Relaxed point defects in ScNa3Ge2Se6 (P-31c)

Each is one defect in a periodic cell, named by the atoms that it adds and removes. Nearby atoms may have rearranged, and its site needn't be the most stable one. Unless it was free, the lattice is the bulk crystal's, which may come from another functional.

One Sc vacancy (Ge12Na18Sc5Se36, charge -3), relaxed in r2SCAN+rVV10:
71
Lattice="10.1903 5.8834 0 0 11.7668 0 0 0 14.8478" pbc="T T T"
Na 6.792 15.675 0.007
Na 3.397 1.976 0.246
Na 6.761 7.833 0.245
Na 10.188 13.757 0.246
Se 2.191 4.068 1.732
Se 9.197 7.821 1.68
Se 8.992 11.655 1.713
Se 2.443 7.94 1.918
Se 5.506 9.921 1.923
Se 2.264 11.568 1.904
Se 5.757 5.776 2.037
Se 5.692 13.853 2.037
Se 8.928 15.664 2.042
Ge 3.413 5.847 2.505
Ge 10.148 5.904 2.489
Ge 6.844 11.811 2.501
Na 3.124 2.126 3.708
Na 0.015 7.523 3.716
Na 7.09 8.005 3.708
Sc 3.399 9.817 3.679
Sc 6.79 15.686 3.741
Ge 3.364 5.916 4.929
Ge 6.786 11.708 4.926
Ge 0.049 11.781 4.913
Se 4.486 7.979 5.379
Se 1.276 9.783 5.388
Se 4.439 11.687 5.381
Se 4.705 4.029 5.515
Se 7.941 5.69 5.497
Se 7.751 13.816 5.503
Se 0.976 1.967 5.68
Se 1.226 5.777 5.733
Se 7.986 9.926 5.723
Na 3.387 1.965 7.172
Na 6.765 7.832 7.176
Na 0.001 7.878 7.178
Na 3.412 9.823 7.416
Na 0.004 3.923 7.506
Na 6.806 15.692 7.525
Se 5.483 13.652 9.342
Se 2.426 3.818 9.373
Se 5.669 6.071 9.353
Se 2.1 7.8 9.377
Se 8.874 7.775 9.36
Se 5.802 9.702 9.387
Se 2.289 11.94 9.38
Se 9.074 11.961 9.366
Se 9.224 15.592 9.357
Ge 0.004 0.018 9.94
Ge 3.391 5.9 9.939
Ge 6.794 11.775 9.938
Sc 3.401 1.964 11.134
Na 6.793 3.924 11.12
Sc 0.006 7.847 11.133
Sc 6.799 7.847 11.134
Na 3.395 9.813 11.148
Na 10.186 9.811 11.134
Ge 3.389 5.872 12.33
Ge 10.179 5.883 12.332
Ge 6.794 11.765 12.33
Se 1.306 1.879 12.895
Se 4.401 3.817 12.889
Se 1.104 6.085 12.907
Se 7.887 6.058 12.89
Se 4.696 7.754 12.91
Se 0.978 9.707 12.92
Se 7.771 9.696 12.906
Se 4.512 11.967 12.922
Se 8.088 13.663 12.881
Na 3.412 9.805 14.744
Na 0.003 3.925 14.763

One Sc vacancy (Ge12Na18Sc5Se36, charge -2, atomic moments summing to 0.6 μB), relaxed in r2SCAN+rVV10:
71
Lattice="10.1903 5.8834 0 0 11.7668 0 0 0 14.8478" pbc="T T T"
Na 6.724 7.838 0.2
Na 3.427 13.711 0.213
Na 10.182 13.752 0.227
Se 2.196 4.049 1.703
Se 9.161 7.81 1.684
Se 9.021 11.643 1.756
Se 2.434 7.933 1.928
Se 5.504 9.931 1.911
Se 2.263 11.561 1.896
Se 5.736 5.764 2.035
Se 5.725 13.859 2.025
Se 8.932 15.675 2.064
Ge 3.397 5.841 2.492
Ge 10.16 5.909 2.483
Ge 6.852 11.81 2.504
Na 3.175 2.097 3.707
Na 0.001 7.567 3.727
Na 7.041 7.991 3.697
Sc 3.408 9.819 3.668
Sc 6.794 15.677 3.753
Ge 3.364 5.902 4.938
Ge 6.789 11.703 4.92
Ge 0.051 11.794 4.927
Se 4.479 7.968 5.356
Se 1.276 9.802 5.388
Se 4.449 11.657 5.391
Se 4.709 4.031 5.522
Se 7.945 5.701 5.486
Se 7.738 13.813 5.516
Se 0.989 1.976 5.701
Se 1.219 5.817 5.736
Se 8.009 9.907 5.675
Na 6.769 7.839 7.195
Na 3.419 13.714 7.203
Na 10.165 13.795 7.221
Na 3.413 9.806 7.45
Na 10.179 9.828 7.539
Na 6.815 15.7 7.563
Se 5.667 6.074 9.349
Se 5.488 13.657 9.349
Se 2.425 3.814 9.363
Se 2.098 7.796 9.37
Se 8.876 7.779 9.356
Se 5.806 9.705 9.377
Se 2.287 11.94 9.374
Se 9.073 11.965 9.362
Se 9.219 15.601 9.368
Ge 0.005 0.025 9.946
Ge 3.389 5.896 9.934
Ge 6.795 11.777 9.938
Sc 3.4 1.964 11.135
Na 6.79 3.927 11.132
Sc 0.005 7.848 11.137
Sc 6.798 7.847 11.131
Na 3.393 9.813 11.138
Na 10.187 9.812 11.134
Ge 3.385 5.869 12.326
Ge 10.183 5.886 12.338
Ge 6.793 11.764 12.331
Se 1.307 1.882 12.906
Se 4.398 3.818 12.9
Se 1.104 6.083 12.91
Se 7.89 6.063 12.897
Se 4.688 7.755 12.9
Se 0.976 9.707 12.925
Se 7.768 9.696 12.908
Se 4.51 11.961 12.917
Se 8.087 13.659 12.891
Na 3.412 9.794 14.706
Na 10.168 9.812 14.73
Na 6.81 15.686 14.818

One Ge vacancy (Ge11Na18Sc6Se36, charge +2), loosely relaxed in r2SCAN+rVV10:
71
Lattice="10.1903 5.8834 0 0 11.7668 0 0 0 14.8478" pbc="T T T"
Na 3.574 2.149 0.076
Na 6.753 7.909 0.14
Na 10.184 13.654 0.131
Se 2.101 4.019 1.946
Se 5.674 5.697 1.934
Se 5.269 10.004 1.937
Se 9.008 11.298 1.861
Se 6.011 13.875 1.877
Se 2.362 7.992 1.999
Se 9.222 7.977 1.954
Se 8.78 15.81 1.955
Se 0.124 11.737 2.31
Ge 3.404 5.909 2.519
Ge 6.776 11.729 2.531
Na 3.538 2.073 3.725
Na 6.771 7.88 3.685
Na 10.117 13.643 3.698
Sc 0.018 3.943 3.783
Sc 6.735 3.937 3.787
Sc 3.516 9.577 3.931
Ge 0.019 11.751 4.807
Ge 3.39 5.836 4.919
Ge 6.787 11.743 4.925
Se 1.039 2.005 5.359
Se 7.96 5.744 5.38
Se 1.263 9.851 5.352
Se 4.473 11.583 5.439
Se 1.12 5.686 5.519
Se 8.097 9.867 5.511
Se 7.745 13.822 5.491
Se 4.723 4.001 5.569
Se 4.422 7.864 5.625
Na 6.886 7.85 7.315
Na 3.436 13.702 7.301
Na 10.172 13.711 7.283
Na 0.037 3.921 7.666
Na 3.417 9.837 7.683
Na 6.87 15.707 7.672
Se 2.477 3.821 9.34
Se 5.727 6.083 9.34
Se 2.117 7.78 9.32
Se 5.869 9.715 9.344
Se 5.545 13.661 9.336
Se 8.953 7.778 9.354
Se 2.332 11.959 9.364
Se 9.115 11.95 9.367
Se 9.286 15.598 9.355
Ge 3.441 5.907 9.893
Ge 6.838 11.782 9.946
Ge 0.061 11.784 9.952
Na 0.063 3.924 11.131
Sc 0.046 7.84 11.131
Sc 6.852 7.865 11.114
Na 3.439 9.81 11.13
Sc 3.473 13.736 11.116
Na 6.871 15.715 11.107
Ge 3.437 5.893 12.281
Ge 0.053 11.769 12.343
Ge 6.827 11.765 12.339
Se 4.459 3.849 12.844
Se 1.396 1.851 12.938
Se 1.17 6.081 12.91
Se 7.97 6.13 12.931
Se 4.752 7.755 12.875
Se 1 9.699 12.95
Se 7.813 9.706 12.918
Se 4.549 11.972 12.944
Se 8.137 13.648 12.906
Na 0.093 3.879 14.525
Na 6.833 4.005 14.521
Na 3.434 9.715 14.528

One Ge vacancy (Ge11Na18Sc6Se36, charge -2), relaxed in r2SCAN+rVV10:
71
Lattice="10.1903 5.8834 0 0 11.7668 0 0 0 14.8478" pbc="T T T"
Na 6.908 7.844 0.345
Na 3.332 13.629 0.343
Na 10.125 13.826 0.341
Se 2.103 4.021 1.922
Se 5.676 5.696 1.909
Se 2.412 7.95 1.912
Se 5.481 9.906 1.938
Se 9.067 11.548 1.926
Se 5.821 13.827 1.928
Se 9.251 7.792 2.243
Se 2.132 11.635 2.223
Se 8.994 15.876 2.194
Ge 3.402 5.9 2.505
Ge 6.796 11.771 2.543
Na 3.429 1.989 3.737
Sc 0.006 3.842 3.746
Ge 10.186 5.891 3.728
Na 6.752 7.865 3.731
Sc 3.314 9.856 3.728
Na 10.182 13.699 3.716
Sc 6.87 15.732 3.716
Ge 3.399 5.881 4.915
Ge 6.792 11.755 4.952
Se 8.067 5.748 5.223
Se 1.178 9.995 5.228
Se 0.945 1.928 5.259
Se 4.717 4.02 5.533
Se 1.129 5.706 5.525
Se 4.344 7.959 5.524
Se 8.093 9.881 5.549
Se 4.519 11.592 5.541
Se 7.76 13.825 5.535
Na 3.279 1.973 7.122
Na 6.839 7.741 7.119
Na 0.048 7.951 7.119
Na 0.066 3.798 7.486
Na 6.897 4.042 7.48
Na 3.25 9.838 7.482
Se 5.481 13.659 9.349
Se 2.43 3.818 9.378
Se 5.676 6.071 9.375
Se 2.084 7.777 9.368
Se 8.869 7.769 9.365
Se 5.824 9.699 9.357
Se 2.276 11.966 9.375
Se 9.073 11.958 9.353
Se 9.232 15.582 9.376
Ge 6.793 11.778 9.938
Ge 3.396 5.897 9.964
Ge 10.189 5.898 9.956
Na 6.788 3.919 11.155
Sc 0.005 7.824 11.152
Sc 6.778 7.855 11.152
Na 3.404 9.805 11.154
Na 10.186 9.818 11.151
Sc 3.42 13.739 11.152
Ge 6.789 11.76 12.338
Ge 10.185 17.642 12.348
Ge 3.392 5.876 12.363
Se 1.313 1.865 12.929
Se 7.903 6.091 12.938
Se 4.701 7.757 12.945
Se 0.971 9.693 12.936
Se 7.771 9.696 12.934
Se 4.505 11.966 12.934
Se 8.102 13.637 12.926
Se 4.377 3.812 12.952
Se 1.107 6.081 12.951
Na 10.147 9.662 14.816
Na 3.311 9.931 14.822
Na 6.943 15.695 14.819

One Ge vacancy (Ge11Na18Sc6Se36, charge -4), loosely relaxed in r2SCAN+rVV10:
71
Lattice="10.1903 5.8834 0 0 11.7668 0 0 0 14.8478" pbc="T T T"
Na 10.087 9.789 0.044
Na 6.862 15.591 0.046
Na 3.449 9.92 0.054
Na 6.972 7.826 0.385
Na 3.28 13.608 0.367
Na 10.118 13.894 0.367
Se 2.106 4.038 1.895
Se 5.675 5.692 1.892
Se 2.414 7.948 1.887
Se 5.6 9.819 1.991
Se 9.078 11.704 1.964
Se 5.691 13.772 1.973
Se 9.262 7.966 2.091
Se 2.285 11.564 2.087
Se 8.856 15.798 2.095
Ge 3.406 5.905 2.511
Ge 6.793 11.77 2.54
Na 3.31 1.924 3.727
Sc 0.002 3.821 3.724
Ge 10.186 5.885 3.734
Na 6.891 7.79 3.729
Sc 3.284 9.874 3.728
Na 10.186 13.826 3.726
Sc 6.878 15.736 3.734
Ge 3.396 5.888 4.919
Ge 6.787 11.748 4.947
Se 0.945 2.085 5.366
Se 7.926 5.647 5.366
Se 1.321 9.898 5.369
Se 4.594 3.941 5.497
Se 1.112 5.837 5.481
Se 4.483 7.9 5.475
Se 8.099 9.887 5.57
Se 4.522 11.587 5.566
Se 7.748 13.812 5.566
Na 3.224 1.943 7.083
Na 6.892 7.701 7.076
Na 0.056 8.01 7.081
Na 0.117 3.915 7.411
Na 6.757 4.022 7.417
Na 3.321 9.722 7.41
Se 2.425 3.819 9.391
Se 5.674 6.07 9.389
Se 2.086 7.773 9.384
Se 8.884 7.78 9.37
Se 5.84 9.685 9.364
Se 2.28 11.946 9.378
Se 9.077 11.978 9.361
Se 5.46 13.651 9.356
Se 9.21 15.587 9.382
Ge 6.793 11.778 9.926
Ge -0.001 0.013 9.956
Ge 3.396 5.894 9.981
Na 3.416 9.803 11.149
Na 10.183 9.827 11.146
Sc 3.395 1.959 11.152
Na 6.778 3.913 11.152
Sc 6.802 7.842 11.153
Sc 0.005 7.852 11.154
Ge 6.787 11.759 12.321
Ge 10.185 17.645 12.347
Ge 3.392 5.878 12.375
Se 1.294 1.885 12.919
Se 4.365 3.802 12.945
Se 1.102 6.098 12.946
Se 7.899 6.07 12.933
Se 4.72 7.754 12.94
Se 0.994 9.705 12.928
Se 7.775 9.7 12.921
Se 4.506 11.963 12.921
Se 8.094 13.639 12.913

One Ge vacancy (Ge11Na18Sc6Se36, charge +1, atomic moments summing to 0.6 μB), loosely relaxed in r2SCAN+rVV10:
71
Lattice="10.1903 5.8834 0 0 11.7668 0 0 0 14.8478" pbc="T T T"
Na 3.466 2.136 0.084
Na 0.022 7.778 0.155
Na 6.815 7.908 0.183
Se 2.113 4.081 1.916
Se 5.744 5.702 1.913
Se 9.006 11.54 1.899
Se 5.718 13.807 1.925
Se 2.404 7.989 2.005
Se 9.245 8.152 1.958
Se 5.338 9.95 1.961
Se 8.894 15.472 2.033
Se 0.079 11.783 2.2
Ge 3.472 5.92 2.511
Ge 6.738 11.774 2.535
Sc 0.004 4.006 3.729
Na 6.83 7.874 3.682
Sc 6.806 15.629 3.686
Na 3.429 2.081 3.752
Na 10.184 13.605 3.766
Sc 3.524 9.585 3.925
Ge 0.011 11.768 4.649
Ge 3.443 5.823 4.914
Ge 6.776 11.752 4.929
Se 0.969 2.03 5.336
Se 7.971 5.702 5.325
Se 1.277 9.9 5.337
Se 4.765 3.985 5.54
Se 1.181 5.679 5.544
Se 8.103 9.889 5.512
Se 4.465 11.583 5.459
Se 7.744 13.808 5.529
Se 4.446 7.867 5.622
Na 0.001 7.841 7.261
Na 6.913 7.819 7.271
Na 3.405 13.727 7.263
Na 0.028 3.908 7.632
Na 3.404 9.836 7.644
Na 6.87 15.715 7.636
Se 5.727 6.077 9.347
Se 2.121 7.782 9.333
Se 5.871 9.702 9.338
Se 5.525 13.662 9.337
Se 2.467 3.826 9.351
Se 8.943 7.773 9.361
Se 2.326 11.963 9.363
Se 9.106 11.954 9.366
Se 9.279 15.596 9.359
Ge 3.442 5.907 9.906
Ge 6.823 11.781 9.933
Ge 0.057 11.781 9.956
Na 0.043 3.928 11.136
Sc 0.043 7.843 11.132
Sc 6.848 7.853 11.127
Na 3.443 9.81 11.13
Sc 3.457 13.741 11.127
Na 6.863 15.703 11.13
Ge 3.446 5.887 12.296
Ge 0.039 11.766 12.348
Ge 6.813 11.764 12.325
Se 1.354 1.878 12.924
Se 4.463 3.842 12.867
Se 1.17 6.081 12.902
Se 7.955 6.097 12.945
Se 4.755 7.755 12.891
Se 1.013 9.703 12.942
Se 7.801 9.707 12.911
Se 4.534 11.968 12.935
Se 8.139 13.632 12.897
Na 0.034 3.946 14.595
Na 3.447 9.716 14.589
Na 6.891 15.66 14.661

One Ge vacancy (Ge11Na18Sc6Se36, charge -1, atomic moments summing to 0.6 μB), loosely relaxed in r2SCAN+rVV10:
71
Lattice="10.1903 5.8834 0 0 11.7668 0 0 0 14.8478" pbc="T T T"
Na 6.881 7.852 0.296
Na 3.34 13.653 0.292
Na 10.133 13.791 0.277
Se 2.091 3.999 1.948
Se 5.678 5.694 1.914
Se 2.404 7.937 1.914
Se 5.468 9.915 1.926
Se 9.067 11.524 1.926
Se 5.82 13.834 1.943
Se 8.988 15.866 2.14
Se 2.124 11.619 2.224
Se 9.252 7.753 2.251
Ge 3.403 5.887 2.512
Ge 6.796 11.767 2.542
Sc 6.877 3.97 3.705
Na 0.004 7.803 3.704
Na 6.746 7.875 3.729
Sc 3.348 9.825 3.728
Ge 0.021 11.766 3.739
Na 3.427 1.99 3.757
Sc 10.182 9.735 3.752
Ge 3.399 5.879 4.917
Ge 6.791 11.765 4.946
Se 8.089 5.774 5.23
Se 1.179 10.008 5.211
Se 0.916 1.945 5.314
Se 4.748 4.039 5.533
Se 1.126 5.696 5.522
Se 4.332 7.964 5.528
Se 8.086 9.887 5.545
Se 4.513 11.602 5.534
Se 7.771 13.844 5.51
Na 3.31 1.987 7.179
Na 6.82 7.776 7.169
Na 0.039 7.943 7.16
Na 6.903 4.021 7.537
Na 3.277 9.845 7.531
Na 0.042 3.838 7.55
Se 5.485 13.662 9.35
Se 2.428 3.82 9.38
Se 5.676 6.074 9.374
Se 2.084 7.775 9.365
Se 8.868 7.768 9.362
Se 5.821 9.701 9.359
Se 2.276 11.969 9.372
Se 9.072 11.96 9.352
Se 9.236 15.583 9.376
Ge 6.793 11.779 9.939
Ge -0.001 0.017 9.956
Ge 3.397 5.898 9.962
Na 6.789 3.923 11.151
Sc 0.007 7.826 11.153
Sc 6.782 7.853 11.152
Na 3.4 9.807 11.153
Na 10.185 9.814 11.152
Sc 3.418 13.738 11.152
Ge 6.787 11.758 12.339
Ge 10.182 17.642 12.348
Ge 3.391 5.879 12.36
Se 1.313 1.863 12.928
Se 7.902 6.091 12.941
Se 4.703 7.757 12.945
Se 0.97 9.695 12.936
Se 7.772 9.697 12.934
Se 4.505 11.964 12.938
Se 8.098 13.637 12.923
Se 4.377 3.816 12.952
Se 1.106 6.073 12.953
Na 10.163 9.665 14.77
Na 3.319 9.887 14.769
Na 6.905 15.696 14.758

One Ge vacancy (Ge11Na18Sc6Se36, charge -3, atomic moments summing to 0.7 μB), loosely relaxed in r2SCAN+rVV10:
71
Lattice="10.1903 5.8834 0 0 11.7668 0 0 0 14.8478" pbc="T T T"
Na 10.12 9.694 0.019
Na 3.349 9.937 0.023
Na 6.917 15.648 0.013
Na 6.933 7.845 0.362
Na 3.32 13.623 0.357
Na 10.12 13.839 0.355
Se 2.106 4.027 1.913
Se 5.677 5.695 1.898
Se 2.411 7.947 1.903
Se 9.073 11.617 1.942
Se 5.757 13.8 1.949
Se 5.535 9.864 1.957
Se 8.932 15.829 2.142
Se 9.245 7.873 2.175
Se 2.21 11.613 2.158
Ge 3.405 5.901 2.508
Ge 6.794 11.769 2.538
Na 3.383 1.963 3.736
Sc 0.006 3.824 3.74
Ge 10.183 5.889 3.727
Na 6.808 7.839 3.727
Sc 3.293 9.869 3.728
Na 10.178 13.748 3.718
Sc 6.88 15.737 3.72
Ge 3.397 5.883 4.917
Ge 6.79 11.751 4.945
Se 0.957 2.003 5.313
Se 7.994 5.71 5.285
Se 1.24 9.937 5.294
Se 4.662 3.983 5.52
Se 1.119 5.772 5.503
Se 4.412 7.93 5.5
Se 7.754 13.819 5.547
Se 8.097 9.884 5.56
Se 4.522 11.592 5.552
Na 3.262 1.966 7.108
Na 6.858 7.725 7.094
Na 0.052 7.973 7.097
Na 0.098 3.838 7.441
Na 6.855 4.049 7.442
Na 3.261 9.79 7.432
Se 2.429 3.82 9.387
Se 5.676 6.073 9.382
Se 2.085 7.775 9.375
Se 8.875 7.775 9.367
Se 5.829 9.693 9.361
Se 2.278 11.957 9.378
Se 9.073 11.967 9.357
Se 5.475 13.656 9.354
Se 9.224 15.584 9.381
Ge 6.793 11.777 9.935
Ge 3.398 5.898 9.973
Ge 10.188 5.899 9.957
Na 10.184 9.822 11.149
Na 6.785 3.918 11.154
Sc 0.006 7.834 11.153
Sc 6.788 7.851 11.153
Na 3.405 9.804 11.154
Sc 3.411 13.733 11.153
Ge 6.789 11.759 12.333
Ge 10.184 17.643 12.349
Ge 3.393 5.879 12.368
Se 1.305 1.875 12.924
Se 4.371 3.81 12.948
Se 1.106 6.087 12.95
Se 7.901 6.081 12.937
Se 4.709 7.757 12.943
Se 0.978 9.697 12.934
Se 7.774 9.698 12.928
Se 4.506 11.964 12.929
Se 8.099 13.637 12.92

One Se vacancy (Ge12Na18Sc6Se35, charge +2), loosely relaxed in r2SCAN+rVV10:
71
Lattice="10.1903 5.8834 0 0 11.7668 0 0 0 14.8478" pbc="T T T"
Na 3.316 2.005 0.126
Na 6.83 7.767 0.112
Na 0.063 8.036 0.05
Se 5.614 5.646 1.888
Se 2.343 7.944 1.902
Se 5.415 9.832 1.867
Se 2.258 11.587 1.923
Se 5.747 13.863 1.908
Se 8.847 15.813 1.925
Se 1.903 4.082 1.954
Se 9.163 8.016 2.025
Ge 3.338 5.891 2.504
Ge 10.18 5.916 2.526
Ge 6.244 11.787 2.736
Na 3.341 2.022 3.681
Sc 6.75 3.977 3.713
Na 6.736 7.792 3.715
Sc 3.342 9.754 3.672
Na 0.063 7.974 3.765
Sc 0.149 3.684 3.965
Ge 3.37 5.882 4.893
Ge 10.182 17.576 4.921
Ge 7.012 11.74 5.003
Se 4.644 11.608 5.289
Se 4.68 4.001 5.477
Se 1.072 5.702 5.461
Se 7.907 5.664 5.504
Se 4.341 7.956 5.467
Se 8.145 9.79 5.532
Se 1.358 9.876 5.528
Se 7.83 13.861 5.464
Se 1.045 1.944 5.633
Na 6.733 7.78 7.301
Na 0.036 7.851 7.306
Na 3.492 13.723 7.299
Na 0.046 3.945 7.711
Na 6.793 3.937 7.676
Na 3.425 9.803 7.664
Se 2.458 3.82 9.348
Se 8.88 7.78 9.315
Se 5.849 9.71 9.346
Se 2.3 11.961 9.329
Se 9.233 15.591 9.339
Se 5.681 6.061 9.382
Se 2.11 7.774 9.351
Se 9.088 11.96 9.354
Se 5.522 13.653 9.351
Ge 0.013 0.025 9.884
Ge 3.403 5.895 9.957
Ge 6.82 11.775 9.951
Na 0.01 3.934 11.125
Sc 6.807 7.845 11.128
Sc 0.022 7.852 11.118
Na 3.438 9.821 11.114
Sc 3.423 13.731 11.119
Na 6.812 15.684 11.134
Ge 0.008 0.004 12.27
Ge 3.393 5.882 12.347
Ge 6.797 11.763 12.343
Se 1.022 9.727 12.842
Se 1.314 1.87 12.87
Se 4.374 3.817 12.924
Se 1.11 6.091 12.943
Se 7.929 6.075 12.891
Se 4.713 7.757 12.917
Se 7.778 9.703 12.937
Se 4.521 11.981 12.93
Se 8.117 13.634 12.929
Na 0.034 3.836 14.543
Na 6.802 3.953 14.547
Na 3.362 9.822 14.56

One Se vacancy (Ge12Na18Sc6Se35, charge -2), loosely relaxed in r2SCAN+rVV10:
71
Lattice="10.1903 5.8834 0 0 11.7668 0 0 0 14.8478" pbc="T T T"
Na 6.738 15.5 0.015
Na 0.008 7.905 0.2
Na 3.383 1.993 0.316
Na 6.806 7.884 0.318
Ge 10.061 5.978 1.792
Se 5.676 5.686 1.92
Se 2.346 7.923 1.933
Se 2 4.076 2.003
Se 5.511 9.843 1.997
Se 2.376 11.637 1.967
Se 8.821 15.429 2.032
Se 9.009 8.539 2.107
Ge 7.134 11.718 2.124
Se 5.661 13.72 2.083
Ge 3.404 5.898 2.537
Sc 3.388 9.883 3.659
Sc 6.791 15.569 3.667
Na 0.023 7.867 3.815
Na 6.766 7.88 3.765
Na 3.355 13.697 3.763
Sc 0.056 3.782 3.993
Ge 10.106 5.853 4.375
Ge 6.895 11.712 4.621
Ge 3.407 5.887 4.939
Se 7.906 5.68 5.344
Se 1.257 9.948 5.34
Se 4.627 11.548 5.408
Se 0.971 1.904 5.499
Se 4.653 3.977 5.539
Se 4.359 7.96 5.519
Se 7.743 13.78 5.508
Se 1.116 5.756 5.553
Se 8.119 9.905 5.647
Na 6.819 7.781 7.159
Na 3.439 13.638 7.163
Na 10.165 13.832 7.173
Na 6.824 3.956 7.498
Na 3.367 9.858 7.477
Na 0.054 3.897 7.589
Se 2.444 3.812 9.374
Se 5.676 6.069 9.389
Se 2.089 7.786 9.366
Se 8.874 7.773 9.381
Se 5.83 9.693 9.371
Se 2.276 11.952 9.392
Se 9.084 11.97 9.374
Se 5.486 13.658 9.37
Se 9.213 15.598 9.396
Ge 6.801 11.773 9.936
Ge 3.393 5.901 9.955
Ge 10.187 5.905 9.988
Sc 0.006 7.856 11.148
Na -0.001 3.927 11.153
Na 6.787 3.928 11.177
Sc 6.796 7.845 11.168
Na 3.417 9.81 11.155
Sc 3.405 13.724 11.159
Ge 6.789 11.758 12.327
Ge 3.394 5.883 12.35
Ge 10.175 5.886 12.383
Se 1.303 1.885 12.942
Se 4.362 3.817 12.939
Se 1.103 6.08 12.935
Se 4.702 7.757 12.938
Se 1.002 9.709 12.926
Se 7.772 9.704 12.934
Se 4.516 11.976 12.935
Se 8.101 13.632 12.92
Se 7.894 6.077 12.972
Na 10.179 9.836 14.756
Na 3.46 9.855 14.807

One Se vacancy (Ge12Na18Sc6Se35, charge -4), loosely relaxed in r2SCAN+rVV10:
71
Lattice="10.1903 5.8834 0 0 11.7668 0 0 0 14.8478" pbc="T T T"
Na 10.087 13.702 0.087
Na 6.804 8.022 0.167
Na 3.483 13.66 0.161
Ge 10.064 5.964 1.762
Se 5.691 5.715 1.887
Se 2.319 7.918 1.902
Se 2.381 11.628 1.947
Se 2.027 4.049 1.973
Se 5.52 9.853 2.01
Se 8.813 15.42 2.011
Se 9.019 8.539 2.073
Ge 7.135 11.732 2.145
Se 5.654 13.723 2.088
Ge 3.406 5.897 2.481
Sc 3.386 9.875 3.641
Sc 6.784 15.578 3.648
Na 6.781 7.889 3.746
Na 3.354 13.681 3.747
Na 0.009 7.871 3.804
Sc 0.064 3.781 3.96
Ge 10.107 5.846 4.353
Ge 6.884 11.72 4.638
Ge 3.407 5.889 4.888
Se 7.903 5.685 5.325
Se 1.257 9.94 5.326
Se 4.611 11.534 5.416
Se 0.976 1.905 5.467
Se 4.643 3.979 5.51
Se 1.114 5.765 5.51
Se 4.364 7.956 5.486
Se 7.733 13.8 5.506
Se 8.137 9.905 5.63
Na 6.812 7.767 7.237
Na 3.392 13.668 7.243
Na 0.007 7.959 7.255
Na 0.128 3.924 7.647
Na 6.767 4.01 7.573
Na 3.359 9.766 7.562
Se 8.921 7.789 9.332
Se 5.848 9.711 9.28
Se 9.083 11.985 9.286
Se 5.482 13.663 9.287
Se 2.274 11.895 9.351
Se 9.166 15.615 9.37
Se 2.484 3.865 9.524
Se 5.616 6.103 9.541
Se 2.11 7.729 9.525
Ge 6.806 11.79 9.861
Ge 10.185 5.896 9.953
Ge 3.399 5.909 10.579
Na 0.033 3.904 11.085
Na 6.77 3.971 11.131
Na 3.391 9.797 11.096
Sc 0.011 7.813 11.167
Sc 6.775 7.877 11.174
Sc 3.424 13.742 11.163
Ge 6.796 11.766 12.264
Ge 10.169 5.873 12.364
Se 4.495 3.61 12.84
Se 0.83 6.007 12.84
Se 4.818 8.036 12.831
Se 7.917 9.781 12.847
Se 7.976 13.725 12.847
Se 1.304 1.858 12.948
Se 4.516 11.822 12.852
Se 7.899 6.097 12.99
Se 0.989 9.702 12.95
Ge 3.393 5.896 13.234
Na 0.027 3.932 14.673
Na 3.485 9.816 14.737
Na 6.692 15.511 14.787

One Se vacancy (Ge12Na18Sc6Se35, charge +1, atomic moments summing to 0.6 μB), relaxed in r2SCAN+rVV10:
71
Lattice="10.1903 5.8834 0 0 11.7668 0 0 0 14.8478" pbc="T T T"
Na 0.052 8.005 0.09
Na 3.378 2.021 0.176
Na 6.749 7.815 0.17
Se 5.595 5.661 1.9
Se 2.34 7.963 1.928
Se 5.445 9.861 1.901
Se 2.272 11.602 1.913
Se 5.827 13.818 1.905
Se 8.862 15.832 1.905
Se 1.909 4.075 1.972
Se 9.151 8.019 2.009
Ge 6.856 11.728 2.348
Ge 0.001 0.048 2.52
Ge 3.325 5.9 2.517
Sc 6.751 3.93 3.683
Na 6.717 7.816 3.707
Sc 3.386 9.815 3.7
Na 3.413 13.707 3.702
Na 0.016 7.966 3.76
Sc 0.094 3.705 3.965
Ge 6.882 11.735 4.812
Ge 3.355 5.876 4.905
Ge 10.168 17.592 4.918
Se 4.605 11.559 5.421
Se 7.766 13.83 5.43
Se 4.673 3.993 5.47
Se 1.054 5.708 5.469
Se 7.892 5.68 5.482
Se 4.324 7.946 5.487
Se 8.106 9.833 5.504
Se 1.333 9.882 5.522
Se 1.032 1.964 5.622
Na 6.755 7.821 7.267
Na 3.496 13.698 7.281
Na 10.167 13.736 7.277
Na 6.79 3.926 7.629
Na 3.431 9.812 7.646
Na 0.008 3.945 7.678
Se 2.447 3.815 9.344
Se 2.092 7.774 9.345
Se 8.875 7.776 9.341
Se 5.674 6.07 9.373
Se 5.844 9.706 9.371
Se 2.288 11.957 9.351
Se 9.084 11.96 9.372
Se 5.515 13.659 9.369
Se 9.221 15.594 9.359
Ge 0.005 0.022 9.919
Ge 3.393 5.895 9.94
Ge 6.813 11.776 9.959
Na 0.01 3.924 11.137
Na 6.805 3.933 11.144
Sc 6.801 7.841 11.145
Sc 0.017 7.855 11.13
Na 3.419 9.821 11.128
Sc 3.416 13.729 11.127
Ge 0.002 0.006 12.307
Ge 3.382 5.881 12.332
Ge 6.796 11.764 12.349
Se 1.321 1.87 12.897
Se 4.367 3.822 12.914
Se 1.102 6.083 12.94
Se 7.922 6.085 12.924
Se 4.697 7.756 12.906
Se 1.015 9.722 12.869
Se 7.773 9.703 12.948
Se 4.518 11.981 12.933
Se 8.113 13.64 12.931
Na 0.025 3.836 14.595
Na 6.763 3.928 14.612
Na 3.403 9.811 14.622
